Relaxed structures from a DFT study of P on N's site in Si3N4 (P63/m)

They can include metastable forms and reference structures, such as a clean host or a free molecule. Learned potentials proposed many of the starting structures, and made any amorphous part.

A periodic cell (N95PSi72, charge +1, net moment 1 μB), relaxed in HSE06:
168
Lattice="0 -13.173 0 11.4082 -6.5865 0 -3.8027 6.5865 11.6245" pbc="T T T"
N 8.659 -15.376 0.72
Si 5.41 -14.681 0.714
Si 10.037 -14.333 0.724
N 5.21 -12.96 0.725
N 1.367 -11.193 0.738
N 8.962 -11.215 0.724
Si -0.22 -10.494 0.733
Si 7.378 -10.511 0.728
N 0.007 -8.78 0.726
N 7.576 -8.795 0.745
N 4.81 -8.743 0.732
Si 1.593 -8.102 0.733
Si 6.215 -7.737 0.737
N 1.422 -6.375 0.73
N 9.009 -6.386 0.739
N 5.176 -4.612 0.717
Si 3.594 -3.9 0.726
N 3.812 -2.186 0.702
Si 2.434 -1.139 0.747
Si 9.152 -8.106 0.769
N 1.006 -2.151 0.832
Si 7.817 -15.85 2.149
N 10.385 -17.584 2.185
N 6.232 -15.14 2.161
N 2.393 -13.369 2.198
N 10.009 -13.37 2.164
Si 5.173 -12.014 2.181
Si 2.207 -11.645 2.191
Si 9.81 -11.648 2.179
N 3.797 -10.972 2.174
N 6.575 -10.999 2.181
Si 4.008 -9.256 2.179
N 2.424 -8.554 2.183
N 10.011 -8.561 2.209
N 6.194 -6.784 2.183
Si 1.377 -5.422 2.181
Si 8.981 -5.429 2.188
Si 6.007 -5.062 2.178
N -0.007 -4.376 2.197
N 2.779 -4.4 2.172
N 7.599 -4.389 2.173
Si 0.197 -2.659 2.268
N 8.625 -15.334 3.582
Si 5.381 -14.69 3.607
Si 10.032 -14.318 3.614
N 5.202 -12.967 3.626
N 1.369 -11.196 3.641
N 8.971 -11.2 3.628
Si -0.215 -10.493 3.635
Si 7.385 -10.496 3.632
N -0.002 -8.777 3.635
N 4.819 -8.758 3.625
N 7.594 -8.779 3.644
Si 1.59 -8.102 3.632
Si 6.218 -7.736 3.632
N 1.402 -6.376 3.628
N 9.008 -6.375 3.642
N 5.168 -4.611 3.627
Si 3.584 -3.906 3.629
N 3.792 -2.191 3.617
Si 2.419 -1.143 3.65
Si 9.18 -8.102 3.658
N 1.014 -2.16 3.689
Si 7.804 -2.66 5.001
Si 5.177 -12.017 5.079
Si 2.208 -11.645 5.091
N 3.798 -10.976 5.08
N 6.581 -11.001 5.083
Si 4.018 -9.264 5.073
N 2.434 -8.55 5.081
N -1.406 -6.784 5.065
N 6.197 -6.786 5.084
Si 1.371 -5.427 5.077
Si 8.983 -5.421 5.088
Si -1.598 -5.06 5.078
Si 6.006 -5.063 5.077
N -0.007 -4.384 5.098
N 2.772 -4.41 5.078
N 7.598 -4.377 5.071
Si 0.2 -2.668 5.122
N -1.384 -1.97 5.102
N 6.21 -1.977 5.056
N 2.396 -0.194 5.098
N -1.022 2.188 5.092
N 8.613 -15.324 6.436
N 5.206 -12.974 6.527
N 8.971 -11.194 6.53
Si -0.207 -10.486 6.539
Si 7.384 -10.494 6.534
N 4.854 -8.791 6.513
N 7.609 -8.78 6.544
Si 1.611 -8.095 6.532
Si 9.194 -8.101 6.548
Si -1.366 -7.726 6.517
Si 6.23 -7.747 6.525
N 1.408 -6.373 6.531
N 9.026 -6.374 6.54
N 5.159 -4.628 6.532
Si 3.575 -3.925 6.532
N 3.773 -2.209 6.52
Si 5.35 -1.521 6.496
Si 2.413 -1.148 6.541
N 1.375 -11.197 6.551
N 0.012 -8.772 6.553
N 1.008 -2.153 6.559
Si 7.7 -2.749 7.759
N -1.273 -6.712 7.938
N 7.575 -4.439 7.941
N 6.167 -2.004 7.946
Si 5.194 -12.041 7.99
N 3.816 -10.995 7.988
N 6.59 -11.01 7.991
Si 4.067 -9.29 7.967
N 2.519 -8.513 7.961
N 6.177 -6.817 7.988
Si 1.35 -5.415 7.969
Si 5.977 -5.107 7.982
Si -1.583 -5.004 7.973
N 2.778 -4.44 7.997
N 0.006 -4.343 8
Si 0.212 -2.634 8.01
N -1.38 -1.956 8.003
N 2.413 -0.208 7.996
Si -2.417 1.152 7.99
Si 2.224 1.511 7.991
N -1.031 2.214 8.004
Si 7.394 -10.505 9.446
N 0.195 -8.801 9.44
N 4.852 -8.804 9.432
N 7.611 -8.789 9.447
Si 1.754 -8.119 9.436
Si 6.229 -7.762 9.438
Si -0.834 -7.458 9.444
N 1.256 -6.412 9.441
N -2.421 -4.613 9.446
N 5.168 -4.634 9.441
Si 3.583 -3.925 9.442
N 3.794 -2.213 9.445
Si 5.384 -1.552 9.445
N -2.399 0.216 9.447
N 5.237 0.176 9.445
N 1.388 1.944 9.446
Si -0.175 2.678 9.445
P -2.651 4.533 9.446
N 1.018 -2.141 9.455
Si -2.217 -1.514 9.452
Si 2.432 -1.149 9.451
Si 5.194 -12.04 10.9
N 3.815 -10.995 10.893
N 6.59 -11.009 10.9
Si 4.067 -9.29 10.895
N 2.518 -8.513 10.911
N 6.179 -6.817 10.887
Si 1.35 -5.415 10.913
Si 5.978 -5.107 10.9
Si -1.582 -5.003 10.919
N 2.778 -4.44 10.887
N 0.006 -4.343 10.894
Si 0.213 -2.634 10.902
N -1.379 -1.956 10.901
N 6.167 -2.004 10.944
N 2.412 -0.209 10.906
Si -2.417 1.151 10.904
Si 2.223 1.51 10.902
N -1.032 2.213 10.886
N -1.274 -6.712 10.95
N 7.575 -4.44 10.95
Si 7.7 -2.749 11.133

A periodic cell (N95PSi72), relaxed in HSE06:
168
Lattice="0 -13.173 0 11.4082 -6.5865 0 -3.8027 6.5865 11.6245" pbc="T T T"
N 8.676 -15.39 0.727
Si 5.692 -14.529 0.726
Si 10.04 -14.325 0.728
N 5.328 -12.857 0.726
N 8.959 -11.218 0.725
N 1.384 -11.137 0.727
Si -0.22 -10.489 0.727
Si 7.388 -10.489 0.724
N 0 -8.782 0.727
N 7.606 -8.782 0.725
N 4.819 -8.737 0.725
Si 1.588 -8.119 0.727
Si 9.193 -8.117 0.724
Si 6.236 -7.74 0.725
N 1.348 -6.406 0.727
N 9.038 -6.392 0.725
N 5.216 -4.773 0.726
Si 3.585 -4.252 0.726
P 3.803 -2.196 0.726
N 0.864 -2.13 0.726
Si 2.132 -0.979 0.726
N 10.402 -17.594 2.185
Si 7.892 -15.871 2.201
N 6.383 -15.049 2.216
N 9.984 -13.384 2.185
N 2.236 -13.294 2.216
Si 5.194 -11.969 2.194
Si 9.793 -11.662 2.181
Si 2.193 -11.576 2.201
N 3.802 -10.952 2.182
N 6.588 -10.953 2.196
Si 4.018 -9.236 2.181
N 9.994 -8.578 2.196
N 2.431 -8.541 2.185
N 6.235 -6.816 2.196
Si 1.323 -5.486 2.201
Si 9.006 -5.448 2.181
Si 6.052 -5.1 2.194
N 2.789 -4.59 2.216
N -0.022 -4.405 2.182
N 7.629 -4.403 2.182
Si 0.163 -2.691 2.195
Si 5.408 -14.685 3.618
Si 10.043 -14.324 3.647
N 5.191 -12.957 3.622
N 8.973 -11.21 3.638
Si -0.222 -10.487 3.647
Si 7.398 -10.49 3.648
N 0 -8.782 3.633
N 4.82 -8.752 3.638
Si 1.588 -8.122 3.647
Si 9.188 -8.108 3.648
Si 6.23 -7.748 3.648
N 9.024 -6.384 3.638
N 5.197 -4.604 3.622
Si 3.592 -3.928 3.618
N 1.02 -2.199 3.622
Si 2.408 -1.147 3.618
N 8.684 -15.391 3.661
N 1.382 -11.13 3.66
N 7.605 -8.782 3.668
N 1.342 -6.412 3.66
N 3.803 -2.196 3.656
Si 5.177 -12.019 5.085
Si 2.207 -11.641 5.093
N 3.802 -10.975 5.089
N 6.582 -11.001 5.089
Si 4.014 -9.26 5.088
N 2.433 -8.552 5.097
N -1.416 -6.79 5.097
N 6.196 -6.786 5.089
Si 1.372 -5.442 5.093
Si 8.987 -5.433 5.088
Si -1.593 -5.067 5.088
Si 6.016 -5.06 5.085
N -0.002 -4.393 5.089
N 2.785 -4.429 5.076
N 7.608 -4.392 5.089
Si 0.215 -2.68 5.085
Si 7.829 -2.677 5.093
N -1.369 -1.972 5.089
N 6.245 -1.961 5.076
N 2.378 -0.198 5.076
N -1.017 2.168 5.097
N 8.632 -15.353 6.548
N 5.206 -12.973 6.533
N 1.375 -11.194 6.548
N 8.979 -11.197 6.534
Si -0.214 -10.499 6.55
Si 7.392 -10.499 6.539
N 0 -8.782 6.54
N 4.827 -8.764 6.534
N 7.606 -8.782 6.546
Si 1.594 -8.109 6.55
Si 9.199 -8.109 6.539
Si -1.38 -7.738 6.55
Si 6.226 -7.739 6.539
N 1.402 -6.385 6.548
N 9.01 -6.385 6.534
N 5.176 -4.609 6.533
Si 3.586 -3.912 6.527
N 1.026 -2.178 6.533
N 3.803 -2.196 6.529
Si 5.398 -1.525 6.527
Si 2.425 -1.15 6.527
Si 5.183 -12.022 7.985
N 3.806 -10.979 7.988
N 6.587 -11.007 7.986
Si 4.025 -9.264 7.987
N 2.441 -8.547 8.001
N -1.424 -6.785 8.001
N 6.188 -6.787 7.986
Si 1.375 -5.432 7.992
Si -1.594 -5.055 7.987
Si 6.011 -5.064 7.985
N 0 -4.388 7.988
N 2.78 -4.414 7.981
N 7.603 -4.393 7.988
Si 0.215 -2.674 7.985
Si 7.819 -2.68 7.993
N -1.367 -1.966 7.986
N 6.235 -1.972 7.981
N 2.393 -0.201 7.981
Si -2.43 1.147 7.987
Si 2.214 1.525 7.993
N -1.017 2.159 8.001
Si 7.383 -10.488 9.434
N 0 -8.782 9.42
N 4.881 -8.805 9.419
N 7.606 -8.782 9.446
Si 6.239 -7.737 9.434
N 5.17 -4.622 9.436
N -2.421 -4.544 9.419
Si 3.594 -3.903 9.424
N 1.018 -2.166 9.436
N 3.803 -2.196 9.406
Si -2.214 -1.535 9.434
Si 5.385 -1.523 9.424
Si 2.429 -1.162 9.424
N -2.46 0.175 9.419
N 5.22 0.201 9.436
Si 1.605 -8.098 9.459
Si -1.395 -7.734 9.459
N 1.389 -6.37 9.455
N 1.394 1.982 9.456
Si -0.21 2.659 9.459
N -2.784 4.388 9.456
Si 5.203 -12.035 10.894
N 3.826 -10.99 10.895
N 6.599 -11.009 10.895
Si 4.089 -9.284 10.878
N 2.58 -8.463 10.861
N 6.181 -6.797 10.895
N -1.566 -6.707 10.861
Si 1.391 -5.382 10.882
Si 5.99 -5.075 10.894
Si -1.609 -4.989 10.878
N -0.001 -4.365 10.895
N 2.786 -4.366 10.877
N 7.583 -4.405 10.895
Si 7.768 -2.691 10.883
Si 0.216 -2.65 10.894
N -1.371 -1.954 10.895
N 6.191 -1.992 10.877
N 2.432 -0.23 10.877
Si -2.48 1.101 10.878
Si 2.249 1.486 10.882
N -1.014 1.997 10.861

A periodic cell (N95PSi72), relaxed in HSE06:
168
Lattice="0 -13.173 0 11.4082 -6.5865 0 -3.8027 6.5865 11.6245" pbc="T T T"
N 8.615 -15.347 0.732
Si 5.386 -14.692 0.729
Si 10.025 -14.334 0.739
N 5.206 -12.966 0.735
N 1.38 -11.174 0.713
N 8.966 -11.237 0.741
Si -0.212 -10.492 0.723
Si 7.396 -10.52 0.726
N 0.001 -8.779 0.738
N 4.838 -8.755 0.721
N 7.64 -8.822 0.682
Si 1.595 -8.104 0.732
Si 9.213 -8.114 0.719
Si 6.274 -7.782 0.687
N 1.406 -6.379 0.727
N 9.038 -6.387 0.719
N 5.155 -4.64 0.652
Si 3.569 -3.897 0.713
N 1.001 -2.153 0.719
N 3.794 -2.182 0.727
Si 2.408 -1.141 0.723
Si 6.08 -5.138 2.033
N 6.374 -6.852 2.117
N 2.599 -4.257 2.11
N 10.4 -17.582 2.179
Si 7.808 -15.849 2.183
N 6.208 -15.164 2.189
N 9.994 -13.39 2.192
N 2.352 -13.334 2.16
Si 5.18 -12.005 2.181
Si 9.781 -11.671 2.197
Si 2.212 -11.608 2.167
N 3.81 -10.952 2.18
N 6.58 -10.989 2.181
Si 4.035 -9.233 2.184
N 10.041 -8.552 2.179
N 2.442 -8.537 2.186
Si 1.322 -5.42 2.165
Si 9.007 -5.441 2.175
N -0.055 -4.391 2.19
N 7.626 -4.392 2.155
Si 0.207 -2.684 2.169
N 8.618 -15.356 3.636
Si 5.377 -14.676 3.633
Si 10.026 -14.336 3.641
N 5.218 -12.951 3.635
N 1.385 -11.17 3.626
N 8.944 -11.237 3.642
Si -0.205 -10.485 3.63
Si 7.384 -10.5 3.639
N 0.009 -8.771 3.637
N 7.633 -8.801 3.635
N 4.852 -8.73 3.636
Si 1.602 -8.082 3.636
Si 9.21 -8.109 3.633
Si 6.281 -7.731 3.635
N 1.398 -6.354 3.636
N 9.04 -6.381 3.633
P 4.712 -5.203 3.636
Si 3.259 -3.698 3.634
N 1.03 -2.187 3.632
N 3.747 -2.077 3.63
Si 2.364 -1.06 3.628
Si 5.181 -12.005 5.089
Si 2.213 -11.608 5.083
N 3.81 -10.952 5.082
N 6.58 -10.989 5.097
Si 4.035 -9.233 5.087
N 2.441 -8.537 5.088
N -1.415 -6.802 5.09
Si 1.32 -5.42 5.106
Si 9.007 -5.441 5.09
Si -1.627 -5.084 5.089
N -0.056 -4.391 5.084
N 7.626 -4.391 5.116
Si 0.207 -2.684 5.096
Si 7.808 -2.675 5.089
N -1.368 -1.965 5.088
N 6.208 -1.991 5.077
N 2.353 -0.161 5.094
N -1.009 2.18 5.081
N 6.373 -6.853 5.154
Si 6.08 -5.138 5.239
N 2.598 -4.258 5.158
N 8.616 -15.345 6.54
N 5.209 -12.967 6.534
N 1.378 -11.172 6.533
N 8.967 -11.237 6.548
Si -0.213 -10.489 6.536
N 0 -8.777 6.539
Si 1.594 -8.103 6.541
Si 9.213 -8.113 6.548
Si -1.384 -7.744 6.544
N 1.403 -6.379 6.545
N 9.039 -6.387 6.546
N 1.001 -2.154 6.544
N 3.795 -2.185 6.532
Si 5.387 -1.52 6.537
Si 2.409 -1.144 6.529
Si 7.397 -10.52 6.554
N 4.837 -8.755 6.551
N 7.64 -8.822 6.589
Si 6.274 -7.783 6.583
N 5.156 -4.642 6.62
Si 3.57 -3.9 6.554
Si 5.179 -12.023 7.993
N 3.804 -10.976 7.987
N 6.581 -11.007 8.002
Si 4.018 -9.259 7.997
N 2.433 -8.551 7.994
N -1.406 -6.796 7.996
N 6.219 -6.808 8.024
Si 1.378 -5.43 8
Si -1.59 -5.073 7.994
N -0.002 -4.391 7.99
N 2.777 -4.41 8.012
N 7.599 -4.4 8.007
Si 0.212 -2.674 7.996
Si 7.813 -2.681 7.993
N -1.369 -1.974 8.005
N 6.229 -1.973 7.986
N 2.395 -0.2 7.979
Si -2.421 1.15 7.995
Si 2.213 1.525 7.971
N -1.027 2.183 7.982
Si 6.008 -5.085 8.052
Si 7.394 -10.504 9.449
N 0.001 -8.783 9.445
Si 1.592 -8.107 9.447
Si -1.38 -7.743 9.446
N -2.428 -4.618 9.442
N 1.024 -2.177 9.444
N 3.805 -2.205 9.428
Si 5.394 -1.527 9.44
Si 2.429 -1.162 9.424
N -2.39 0.202 9.448
N 5.21 0.198 9.442
N 1.367 1.966 9.41
Si -0.215 2.676 9.432
N -2.782 4.407 9.441
N 4.822 -8.767 9.456
N 7.61 -8.791 9.467
Si 6.231 -7.754 9.471
N 1.402 -6.384 9.45
N 5.171 -4.629 9.488
Si 3.589 -3.919 9.459
Si -2.208 -1.524 9.453
Si 2.204 1.504 10.844
Si 5.183 -12.025 10.894
N 3.796 -10.987 10.889
N 6.583 -10.998 10.9
Si 4.008 -9.268 10.903
N 2.425 -8.557 10.903
N -1.412 -6.785 10.894
N 6.204 -6.8 10.916
Si 1.374 -5.435 10.902
Si -1.591 -5.059 10.892
Si 6.017 -5.078 10.927
N 0 -4.388 10.897
N 2.775 -4.42 10.904
N 7.605 -4.393 10.911
Si 0.217 -2.671 10.9
Si 7.818 -2.675 10.893
N -1.368 -1.965 10.906
N 6.236 -1.976 10.886
N 2.417 -0.219 10.872
Si -2.421 1.156 10.896
N -1.026 2.183 10.879

A periodic cell (N95PSi72, charge -1, net moment 1 μB), relaxed in HSE06:
168
Lattice="0 -13.173 0 11.4082 -6.5865 0 -3.8027 6.5865 11.6245" pbc="T T T"
Si 10.061 -14.334 0.738
N 1.372 -11.197 0.726
N 8.968 -11.208 0.73
Si -0.206 -10.493 0.731
Si 7.379 -10.507 0.731
N 0.031 -8.782 0.72
N 4.822 -8.755 0.723
N 7.597 -8.796 0.731
Si 9.196 -8.152 0.74
Si 1.604 -8.082 0.713
Si 6.229 -7.742 0.721
N 1.381 -6.371 0.718
N 9.074 -6.428 0.745
Si 3.584 -3.887 0.729
N 3.693 -2.259 0.743
N 0.931 -2.116 0.725
Si 2.452 -1.206 0.723
N 8.748 -15.465 0.763
N 5.181 -12.817 0.777
N 5.127 -4.749 0.752
Si 6.445 -13.981 0.883
N 10.395 -17.594 2.182
Si 7.908 -15.903 2.236
N 2.388 -13.366 2.172
N 9.991 -13.386 2.19
Si 5.129 -11.921 2.23
Si 2.191 -11.659 2.181
Si 9.813 -11.654 2.181
N 6.574 -10.96 2.208
N 3.754 -10.918 2.211
Si 4.006 -9.219 2.179
N 10.01 -8.597 2.204
N 2.44 -8.504 2.165
N 6.231 -6.816 2.189
Si 8.998 -5.455 2.178
Si 1.379 -5.426 2.176
Si 6 -5.098 2.178
N 2.788 -4.454 2.195
N -0.007 -4.392 2.179
N 7.604 -4.421 2.183
Si 0.207 -2.671 2.175
N 6.454 -14.97 2.315
Si 5.421 -14.652 3.635
Si 10.057 -14.332 3.649
N 5.178 -12.926 3.647
N 1.368 -11.201 3.638
N 8.975 -11.211 3.636
Si -0.213 -10.496 3.636
N 0.024 -8.783 3.618
N 4.827 -8.75 3.633
Si 1.598 -8.09 3.613
Si 9.199 -8.113 3.645
Si 6.238 -7.745 3.641
N 1.38 -6.377 3.631
N 9.025 -6.388 3.638
N 5.19 -4.614 3.634
Si 3.601 -3.903 3.612
N 1.033 -2.172 3.625
N 3.84 -2.188 3.638
Si 2.449 -1.151 3.606
N 8.725 -15.428 3.688
Si 7.399 -10.492 3.651
N 7.612 -8.783 3.666
Si 5.176 -12.006 5.106
Si 2.21 -11.654 5.083
N 3.798 -10.964 5.102
N 6.584 -10.992 5.099
Si 4.018 -9.253 5.081
N 2.441 -8.537 5.053
N -1.409 -6.786 5.092
N 6.202 -6.789 5.09
Si 1.38 -5.415 5.068
Si 8.989 -5.431 5.085
Si -1.588 -5.06 5.086
Si 6.018 -5.064 5.085
N 0 -4.378 5.077
N 2.789 -4.404 5.073
N 7.608 -4.391 5.095
Si 0.223 -2.664 5.076
Si 7.832 -2.676 5.106
N -1.366 -1.967 5.093
N 6.255 -1.946 5.097
N 2.404 -0.204 5.075
N -1.011 2.165 5.088
N 5.211 -12.966 6.549
N 1.379 -11.202 6.538
N 8.982 -11.189 6.533
Si -0.207 -10.498 6.536
Si 7.395 -10.494 6.545
N 0.005 -8.777 6.499
N 4.824 -8.759 6.533
N 7.607 -8.779 6.55
Si 1.593 -8.09 6.486
Si 9.199 -8.104 6.538
Si -1.379 -7.738 6.545
Si 6.226 -7.74 6.54
N 1.397 -6.365 6.519
N 9.007 -6.384 6.532
N 5.176 -4.62 6.537
Si 3.595 -3.907 6.524
N 1.028 -2.166 6.532
N 3.81 -2.194 6.529
Si 5.401 -1.521 6.537
Si 2.434 -1.15 6.526
N 8.634 -15.354 6.561
N 2.433 -8.523 7.928
Si 5.189 -12.022 8.001
N 3.804 -10.977 8.002
N 6.594 -11.004 7.994
Si 4.014 -9.256 7.99
N -1.432 -6.777 7.987
N 6.198 -6.79 7.992
Si 1.37 -5.401 7.965
Si -1.595 -5.056 7.987
Si 6.012 -5.066 7.991
N -0.009 -4.369 7.968
N 2.783 -4.404 7.975
N 7.603 -4.397 7.99
Si 0.215 -2.659 7.981
Si 7.811 -2.683 8
N -1.365 -1.953 7.987
N 6.22 -2.004 7.982
N 2.409 -0.208 7.984
Si -2.424 1.152 7.984
Si 2.211 1.515 7.993
N -1.018 2.156 7.977
N -0.08 -8.781 9.308
Si 1.488 -8.051 9.308
Si 7.403 -10.495 9.442
N 4.919 -8.828 9.409
N 7.633 -8.783 9.45
Si -1.43 -7.734 9.445
Si 6.26 -7.743 9.438
N 1.369 -6.332 9.421
N -2.425 -4.608 9.44
N 5.166 -4.631 9.443
Si 3.586 -3.915 9.435
N 1.02 -2.171 9.436
N 3.795 -2.205 9.427
Si 5.391 -1.558 9.434
Si -2.197 -1.508 9.44
Si 2.426 -1.154 9.441
N -2.418 0.205 9.433
N 5.27 0.164 9.426
N 1.367 1.944 9.436
Si -0.222 2.668 9.44
N -2.829 4.422 9.456
N 3.883 -11.114 10.892
N 6.601 -11.008 10.897
Si 4.216 -9.429 10.882
N -1.424 -6.79 10.892
N 6.19 -6.805 10.902
Si 1.345 -5.388 10.894
Si -1.604 -5.078 10.898
Si 6.004 -5.075 10.901
N -0.028 -4.363 10.891
N 2.773 -4.4 10.885
N 7.591 -4.396 10.894
Si 0.21 -2.655 10.893
Si 7.791 -2.674 10.913
N 6.189 -2.016 10.894
N -1.359 -1.935 10.891
N 2.407 -0.219 10.891
Si 5.254 1.06 10.899
Si -2.426 1.162 10.887
Si 2.217 1.526 10.916
N -1.017 2.139 10.877
P 2.179 -8.896 11.098

A periodic cell (N95PSi72, charge -2), relaxed in HSE06:
168
Lattice="0 -13.173 0 11.4082 -6.5865 0 -3.8027 6.5865 11.6245" pbc="T T T"
N 7.637 -8.838 0.644
Si 6.267 -7.803 0.639
Si 5.383 -14.698 0.735
N 5.2 -12.974 0.725
N 1.377 -11.182 0.703
N 8.979 -11.247 0.727
Si -0.216 -10.502 0.724
Si 7.409 -10.54 0.705
N 4.832 -8.779 0.7
Si 1.589 -8.109 0.733
Si 9.21 -8.129 0.706
N 1.417 -6.382 0.731
N 9.041 -6.402 0.718
N 5.149 -4.66 0.682
Si 3.575 -3.909 0.728
N 1.003 -2.167 0.71
N 3.793 -2.19 0.729
Si 2.406 -1.153 0.721
N 8.606 -15.373 0.757
Si 10.013 -14.352 0.785
N -0.003 -8.792 0.763
N 6.362 -6.879 2.049
Si 6.057 -5.17 2.089
N 2.623 -4.267 2.129
N 10.401 -17.589 2.18
Si 7.796 -15.876 2.207
N 6.204 -15.162 2.197
N 9.991 -13.4 2.219
N 2.34 -13.342 2.153
Si 5.178 -12.016 2.172
Si 9.792 -11.681 2.184
Si 2.207 -11.617 2.157
N 3.802 -10.971 2.155
N 6.586 -11.02 2.16
Si 4.021 -9.254 2.164
N 10.044 -8.565 2.16
N 2.435 -8.544 2.183
Si 9.003 -5.454 2.178
Si 1.342 -5.419 2.172
N -0.043 -4.398 2.19
N 7.619 -4.416 2.156
Si 0.208 -2.688 2.163
N 7.663 -8.856 3.534
Si 6.295 -7.809 3.523
Si 5.368 -14.679 3.646
N 5.211 -12.944 3.636
N 8.949 -11.27 3.633
N 1.396 -11.144 3.611
Si -0.203 -10.48 3.628
Si 7.396 -10.531 3.616
N 0.006 -8.765 3.648
N 4.849 -8.773 3.591
Si 1.604 -8.079 3.64
Si 9.211 -8.12 3.619
N 1.402 -6.351 3.64
N 9.076 -6.392 3.626
Si 3.333 -3.736 3.648
N 0.998 -2.16 3.625
N 3.735 -2.074 3.628
Si 2.352 -1.065 3.626
N 8.611 -15.365 3.651
Si 10.011 -14.341 3.665
P 4.835 -5.16 3.8
N 6.442 -6.956 4.945
Si 5.188 -11.987 5.09
Si 2.224 -11.569 5.075
N 6.585 -10.964 5.088
N 3.824 -10.923 5.086
Si 4.073 -9.191 5.096
N 2.451 -8.527 5.085
N -1.424 -6.8 5.107
Si 1.327 -5.401 5.104
Si 9.011 -5.437 5.087
Si -1.64 -5.081 5.095
N -0.068 -4.391 5.084
N 7.648 -4.404 5.119
Si 0.195 -2.682 5.086
Si 7.789 -2.71 5.104
N -1.385 -1.981 5.081
N 6.21 -1.965 5.083
N 2.316 -0.123 5.071
N -0.986 2.176 5.078
N 2.564 -4.206 5.152
Si 6.175 -5.315 5.547
N 8.613 -15.348 6.546
N 5.211 -12.948 6.53
N 8.942 -11.208 6.543
N 1.395 -11.14 6.534
Si -0.207 -10.481 6.536
N 0.007 -8.766 6.544
N 4.86 -8.66 6.546
Si 1.605 -8.09 6.541
Si 9.206 -8.102 6.546
N 1.404 -6.366 6.542
N 9.096 -6.377 6.548
N 0.971 -2.123 6.536
N 3.735 -2.086 6.521
Si 5.366 -1.519 6.536
Si 2.36 -1.08 6.517
Si 7.378 -10.431 6.55
N 7.626 -8.742 6.605
Si -1.394 -7.75 6.552
Si 6.31 -7.525 6.579
Si 3.51 -3.798 6.566
N 5.071 -4.402 6.66
Si 6.045 -5.214 7.856
Si 5.183 -12.006 7.985
N 6.58 -10.983 7.998
N 3.816 -10.946 7.978
Si 4.057 -9.217 7.984
N 2.445 -8.537 7.998
N -1.414 -6.792 7.994
Si 1.367 -5.416 7.997
Si -1.612 -5.068 7.981
N -0.024 -4.39 7.978
N 2.717 -4.355 8.016
N 7.62 -4.396 8.042
Si 0.199 -2.674 7.987
Si 7.799 -2.698 7.994
N -1.381 -1.984 8.008
N 6.237 -1.937 7.979
N 2.36 -0.163 7.98
Si -2.417 1.164 7.994
Si 2.223 1.565 7.98
N -1.006 2.186 7.988
N 6.179 -6.895 8.211
N 0.001 -8.775 9.446
Si 1.596 -8.106 9.446
Si -1.387 -7.743 9.443
N 1.401 -6.384 9.442
N 5.191 -4.67 9.437
N -2.436 -4.642 9.441
Si 3.637 -3.948 9.427
N 1.012 -2.173 9.43
N 3.806 -2.209 9.407
Si 5.392 -1.528 9.425
Si 2.426 -1.169 9.395
N -2.368 0.198 9.45
N 5.201 0.205 9.435
N 1.378 1.993 9.429
Si -0.213 2.683 9.44
N -2.784 4.412 9.441
Si 7.393 -10.519 9.455
N 4.814 -8.828 9.504
N 7.623 -8.824 9.53
Si -2.216 -1.528 9.454
Si 6.217 -7.822 9.579
N 2.4 -0.231 10.842
Si 5.175 -12.038 10.897
N 3.782 -11.013 10.915
N 6.578 -11.017 10.905
Si 3.991 -9.3 10.929
N 2.418 -8.564 10.911
N -1.411 -6.792 10.896
Si 1.386 -5.435 10.891
Si -1.589 -5.069 10.886
Si 6.006 -5.101 10.875
N 0.001 -4.396 10.881
N 2.789 -4.432 10.885
N 7.603 -4.406 10.917
Si 0.211 -2.679 10.882
Si 7.814 -2.692 10.883
N -1.371 -1.973 10.908
N 6.238 -1.974 10.874
Si -2.422 1.152 10.894
Si 2.191 1.49 10.867
N -1.023 2.183 10.887
N 6.205 -6.825 10.986
